Relaxed structures from a DFT study of the step Si-H* + HfCl4 → Si-HfCl3* + HCl on Si(110), with one H on each top Si atom

They can include metastable forms, forms that only their symmetry keeps from distorting, and reference structures, such as a clean host or a free molecule. Many lattices were held, and may come from another functional. Learned potentials proposed many of the starting structures, and made any amorphous part.

A slab (24 H and 60 Si atoms), relaxed in rev-vdW-DF2 with the first 24 atoms held:
84
Lattice="11.531 0 0 0 10.8715 0 0 0 20" pbc="T T F"
H 0 0.874 4.75
H 3.844 0.874 4.75
H 7.687 0.874 4.75
H 1.922 3.203 4.75
H 5.766 3.203 4.75
H 9.609 3.203 4.75
H 0 6.309 4.75
H 3.844 6.309 4.75
H 7.687 6.309 4.75
H 1.922 8.639 4.75
H 5.766 8.639 4.75
H 9.609 8.639 4.75
Si 0 0 5.964
Si 3.844 0 5.964
Si 7.687 0 5.964
Si 1.922 4.077 5.964
Si 5.766 4.077 5.964
Si 9.609 4.077 5.964
Si 0 5.436 5.964
Si 3.844 5.436 5.964
Si 7.687 5.436 5.964
Si 1.922 9.513 5.964
Si 5.766 9.513 5.964
Si 9.609 9.513 5.964
Si 0 1.357 7.89
Si 3.843 1.357 7.89
Si 7.687 1.357 7.89
Si 1.921 2.721 7.89
Si 5.765 2.721 7.89
Si 9.609 2.721 7.89
Si 0 6.792 7.89
Si 3.843 6.792 7.89
Si 7.687 6.792 7.89
Si 1.922 8.157 7.89
Si 5.766 8.156 7.89
Si 9.609 8.157 7.89
Si 0 0.002 9.819
Si 3.843 0.002 9.819
Si 7.687 0.002 9.819
Si 1.921 4.075 9.82
Si 5.765 4.075 9.819
Si 9.61 4.076 9.82
Si 0 5.438 9.819
Si 3.843 5.438 9.819
Si 7.688 5.438 9.819
Si 1.921 9.511 9.82
Si 5.765 9.511 9.819
Si 9.61 9.511 9.82
Si 0 1.356 11.75
Si 3.843 1.356 11.75
Si 7.688 1.355 11.75
Si 5.765 2.721 11.75
Si 0 6.792 11.75
Si 3.843 6.791 11.75
Si 7.688 6.791 11.75
Si 5.765 8.157 11.749
Si 1.921 2.722 11.75
Si 9.609 2.722 11.75
Si 1.921 8.158 11.75
Si 9.609 8.158 11.75
Si 1.922 4.082 13.676
Si 5.765 4.08 13.676
Si 9.609 4.082 13.676
Si 0 5.433 13.677
Si 3.844 5.431 13.676
Si 7.687 5.431 13.676
Si 1.921 9.518 13.676
Si 5.765 9.516 13.676
Si 9.609 9.518 13.676
Si 0 10.868 13.677
Si 3.844 10.867 13.676
Si 7.687 10.867 13.676
H 0 0.888 14.892
H 3.844 0.887 14.891
H 7.687 0.887 14.891
H 1.922 3.19 14.892
H 5.765 3.189 14.891
H 9.609 3.19 14.892
H 0 6.324 14.892
H 3.844 6.323 14.891
H 7.687 6.323 14.891
H 1.922 8.626 14.892
H 5.765 8.625 14.891
H 9.609 8.626 14.892

A slab (24 H and 60 Si atoms), relaxed in PBEsol with the first 24 atoms held:
84
Lattice="11.531 0 0 0 10.8715 0 0 0 20" pbc="T T F"
H 0 0.874 4.75
H 3.844 0.874 4.75
H 7.687 0.874 4.75
H 1.922 3.203 4.75
H 5.766 3.203 4.75
H 9.609 3.203 4.75
H 0 6.309 4.75
H 3.844 6.309 4.75
H 7.687 6.309 4.75
H 1.922 8.639 4.75
H 5.766 8.639 4.75
H 9.609 8.639 4.75
Si 0 0 5.964
Si 3.844 0 5.964
Si 7.687 0 5.964
Si 1.922 4.077 5.964
Si 5.766 4.077 5.964
Si 9.609 4.077 5.964
Si 0 5.436 5.964
Si 3.844 5.436 5.964
Si 7.687 5.436 5.964
Si 1.922 9.513 5.964
Si 5.766 9.513 5.964
Si 9.609 9.513 5.964
Si 0 1.359 7.878
Si 3.844 1.359 7.877
Si 7.687 1.359 7.877
Si 1.921 2.718 7.877
Si 5.766 2.718 7.877
Si 9.61 2.718 7.877
Si 0 6.795 7.878
Si 3.844 6.795 7.877
Si 7.687 6.795 7.877
Si 1.921 8.154 7.877
Si 5.766 8.154 7.877
Si 9.61 8.154 7.877
Si 0 0 9.796
Si 3.843 0 9.795
Si 7.688 0 9.795
Si 1.921 4.077 9.795
Si 5.765 4.078 9.794
Si 9.61 4.077 9.795
Si 0 5.436 9.796
Si 3.843 5.436 9.795
Si 7.688 5.436 9.795
Si 1.921 9.513 9.795
Si 5.765 9.514 9.794
Si 9.61 9.513 9.795
Si 0 1.359 11.716
Si 3.844 1.36 11.713
Si 7.687 1.36 11.713
Si 1.921 2.719 11.714
Si 5.765 2.719 11.713
Si 9.61 2.719 11.714
Si 0 6.795 11.716
Si 3.843 6.796 11.713
Si 7.687 6.796 11.713
Si 1.921 8.155 11.714
Si 5.765 8.155 11.713
Si 9.61 8.155 11.714
Si 1.922 4.086 13.623
Si 5.765 4.087 13.621
Si 9.609 4.086 13.623
Si 0 5.427 13.625
Si 3.843 5.428 13.622
Si 7.687 5.428 13.622
Si 1.922 9.522 13.623
Si 5.765 9.523 13.621
Si 9.609 9.522 13.623
Si 0 10.863 13.625
Si 3.843 10.864 13.622
Si 7.687 10.864 13.622
H 0 0.872 14.849
H 3.844 0.873 14.847
H 7.687 0.873 14.847
H 1.923 3.205 14.847
H 5.765 3.206 14.845
H 9.608 3.205 14.848
H 0 6.308 14.849
H 3.844 6.309 14.847
H 7.687 6.309 14.847
H 1.923 8.641 14.848
H 5.765 8.642 14.845
H 9.608 8.641 14.848

A slab (3 Cl, 23 H, 1 Hf and 60 Si atoms), relaxed in r2SCAN+rVV10 with the first 24 atoms held:
87
Lattice="11.531 0 0 0 10.8715 0 0 0 22" pbc="T T F"
H 0 0.874 4.75
H 3.844 0.874 4.75
H 7.687 0.874 4.75
H 1.922 3.203 4.75
H 5.766 3.203 4.75
H 9.609 3.203 4.75
H 0 6.309 4.75
H 3.844 6.309 4.75
H 7.687 6.309 4.75
H 1.922 8.639 4.75
H 5.766 8.639 4.75
H 9.609 8.639 4.75
Si 0 0 5.964
Si 3.844 0 5.964
Si 7.687 0 5.964
Si 1.922 4.077 5.964
Si 5.766 4.077 5.964
Si 9.609 4.077 5.964
Si 0 5.436 5.964
Si 3.844 5.436 5.964
Si 7.687 5.436 5.964
Si 1.922 9.513 5.964
Si 5.766 9.513 5.964
Si 9.609 9.513 5.964
Si 3.844 1.36 7.878
Si 7.689 1.357 7.878
Si 11.529 1.357 7.878
Si 1.919 2.718 7.879
Si 5.768 2.718 7.879
Si 9.609 2.717 7.877
Si 3.843 6.796 7.875
Si 7.689 6.797 7.877
Si 11.529 6.797 7.877
Si 1.921 8.153 7.875
Si 5.766 8.152 7.875
Si 9.609 8.158 7.892
Si 1.919 4.084 9.794
Si 5.767 4.084 9.794
Si 9.609 4.08 9.793
Si 3.843 5.438 9.793
Si 7.691 5.442 9.797
Si 11.527 5.442 9.797
Si 1.922 9.509 9.793
Si 5.765 9.509 9.793
Si 9.609 9.506 9.831
Si 0 10.866 9.795
Si 3.843 10.868 9.793
Si 7.687 10.867 9.795
Si 0.005 1.366 11.7
Si 3.844 1.363 11.705
Si 7.682 1.367 11.699
Si 1.925 2.723 11.71
Si 5.761 2.724 11.71
Si 9.609 2.715 11.707
Si 0.001 6.79 11.729
Si 3.843 6.79 11.715
Si 7.686 6.79 11.728
Si 1.923 8.149 11.711
Si 5.763 8.149 11.711
Si 9.609 8.149 11.773
Si 0.002 0.001 13.608
Si 3.843 -0.001 13.613
Si 7.684 0.001 13.607
Si 1.928 4.077 13.63
Si 5.759 4.077 13.629
Si 9.609 4.066 13.625
Si 0 5.407 13.626
Si 3.843 5.427 13.629
Si 7.687 5.407 13.626
Si 1.925 9.524 13.61
Si 5.762 9.524 13.61
Si 9.608 9.503 13.716
H 0.059 0.887 14.811
H 3.843 0.868 14.83
H 7.627 0.888 14.809
H 1.932 3.197 14.838
H 5.755 3.197 14.838
H 9.608 3.183 14.832
H 3.844 6.303 14.84
H 7.694 6.28 14.837
H 11.524 6.28 14.837
H 1.937 8.649 14.82
H 5.752 8.649 14.82
Hf 9.608 9.229 16.37
Cl 7.719 8.138 17.096
Cl 11.503 8.147 17.093
Cl 9.605 0.516 17.18

A slab (3 Cl, 23 H, 1 Hf and 60 Si atoms), relaxed in rev-vdW-DF2 with the first 24 atoms held:
87
Lattice="11.531 0 0 0 10.8715 0 0 0 22" pbc="T T F"
H 0 0.874 4.75
H 3.844 0.874 4.75
H 7.687 0.874 4.75
H 1.922 3.203 4.75
H 5.766 3.203 4.75
H 9.609 3.203 4.75
H 0 6.309 4.75
H 3.844 6.309 4.75
H 7.687 6.309 4.75
H 1.922 8.639 4.75
H 5.766 8.639 4.75
H 9.609 8.639 4.75
Si 0 0 5.964
Si 3.844 0 5.964
Si 7.687 0 5.964
Si 1.922 4.077 5.964
Si 5.766 4.077 5.964
Si 9.609 4.077 5.964
Si 0 5.436 5.964
Si 3.844 5.436 5.964
Si 7.687 5.436 5.964
Si 1.922 9.513 5.964
Si 5.766 9.513 5.964
Si 9.609 9.513 5.964
Si 3.843 1.358 7.889
Si 7.689 1.354 7.889
Si 11.528 1.354 7.889
Si 1.919 2.721 7.891
Si 5.768 2.721 7.891
Si 9.609 2.721 7.889
Si 3.844 6.793 7.887
Si 7.689 6.795 7.889
Si 11.528 6.795 7.889
Si 1.921 8.155 7.886
Si 5.766 8.155 7.886
Si 9.609 8.161 7.905
Si 1.918 4.084 9.816
Si 5.767 4.083 9.817
Si 9.608 4.079 9.816
Si 3.843 5.44 9.815
Si 7.691 5.446 9.82
Si 11.525 5.446 9.82
Si 1.922 9.507 9.814
Si 5.765 9.506 9.815
Si -0.001 10.867 9.816
Si 3.843 10.87 9.814
Si 7.687 10.868 9.816
Si 9.609 9.504 9.856
Si 0.005 1.363 11.729
Si 3.843 1.36 11.736
Si 7.681 1.362 11.73
Si 1.925 2.727 11.742
Si 5.761 2.727 11.743
Si 9.608 2.717 11.738
Si 3.843 6.786 11.748
Si 1.923 8.153 11.744
Si 5.763 8.153 11.745
Si 0 6.788 11.763
Si 7.686 6.788 11.763
Si 9.608 8.155 11.813
Si 0.002 0.007 13.653
Si 3.843 0.005 13.66
Si 7.685 0.007 13.654
Si 1.926 4.071 13.677
Si 5.758 4.071 13.678
Si 9.608 4.059 13.671
Si 3.842 5.431 13.678
Si 7.686 5.407 13.673
Si 11.529 5.408 13.672
Si 1.925 9.523 13.657
Si 5.762 9.523 13.658
Si 9.609 9.498 13.78
H 0.065 0.917 14.853
H 3.843 0.892 14.879
H 7.623 0.917 14.854
H 1.93 3.174 14.888
H 5.755 3.174 14.889
H 9.609 3.161 14.882
H 3.842 6.325 14.892
H 7.696 6.295 14.887
H 11.52 6.295 14.887
H 1.941 8.631 14.869
H 5.746 8.631 14.871
Hf 9.614 9.208 16.439
Cl 7.709 8.112 17.145
Cl 11.525 8.121 17.141
Cl 9.611 0.513 17.223

A slab (3 Cl, 23 H, 1 Hf and 60 Si atoms), relaxed in PBEsol with the first 24 atoms held:
87
Lattice="11.531 0 0 0 10.8715 0 0 0 22" pbc="T T F"
H 0 0.874 4.75
H 3.844 0.874 4.75
H 7.687 0.874 4.75
H 1.922 3.203 4.75
H 5.766 3.203 4.75
H 9.609 3.203 4.75
H 0 6.309 4.75
H 3.844 6.309 4.75
H 7.687 6.309 4.75
H 1.922 8.639 4.75
H 5.766 8.639 4.75
H 9.609 8.639 4.75
Si 0 0 5.964
Si 3.844 0 5.964
Si 7.687 0 5.964
Si 1.922 4.077 5.964
Si 5.766 4.077 5.964
Si 9.609 4.077 5.964
Si 0 5.436 5.964
Si 3.844 5.436 5.964
Si 7.687 5.436 5.964
Si 1.922 9.513 5.964
Si 5.766 9.513 5.964
Si 9.609 9.513 5.964
Si 3.843 1.36 7.877
Si 7.689 1.357 7.877
Si 11.529 1.357 7.877
Si 1.919 2.718 7.878
Si 5.768 2.718 7.878
Si 9.609 2.718 7.876
Si 3.844 6.796 7.874
Si 7.689 6.797 7.876
Si 11.529 6.798 7.876
Si 1.921 8.153 7.874
Si 5.766 8.153 7.874
Si 9.609 8.159 7.891
Si 1.919 4.085 9.792
Si 5.768 4.084 9.792
Si 9.609 4.08 9.791
Si 3.844 5.437 9.79
Si 7.691 5.442 9.795
Si 11.527 5.443 9.795
Si 1.921 9.509 9.791
Si 5.765 9.509 9.791
Si 9.609 9.506 9.829
Si -0.001 10.866 9.793
Si 3.843 10.868 9.79
Si 7.687 10.866 9.793
Si 0.003 1.366 11.697
Si 3.843 1.362 11.701
Si 7.682 1.366 11.696
Si 1.924 2.723 11.707
Si 5.761 2.723 11.707
Si 9.609 2.716 11.703
Si 0.001 6.791 11.725
Si 3.843 6.79 11.711
Si 7.685 6.79 11.725
Si 5.763 8.15 11.709
Si 1.923 8.15 11.709
Si 9.608 8.149 11.767
Si 3.843 -0.001 13.608
Si 1.927 4.078 13.623
Si 5.76 4.077 13.623
Si 9.609 4.069 13.618
Si 0 5.409 13.621
Si 3.844 5.426 13.623
Si 7.687 5.408 13.622
Si 1.922 9.527 13.607
Si 5.764 9.526 13.607
Si 7.689 10.87 13.603
Si 11.528 10.869 13.603
Si 9.608 9.495 13.713
H 0.049 0.89 14.82
H 3.844 0.876 14.834
H 7.637 0.891 14.819
H 1.931 3.191 14.843
H 5.756 3.19 14.843
H 9.609 3.18 14.838
H 3.844 6.309 14.845
H 7.694 6.289 14.845
H 11.524 6.289 14.845
H 1.93 8.648 14.832
H 5.757 8.648 14.832
Hf 9.607 9.221 16.36
Cl 7.722 8.124 17.073
Cl 11.495 8.133 17.074
Cl 9.602 0.5 17.173
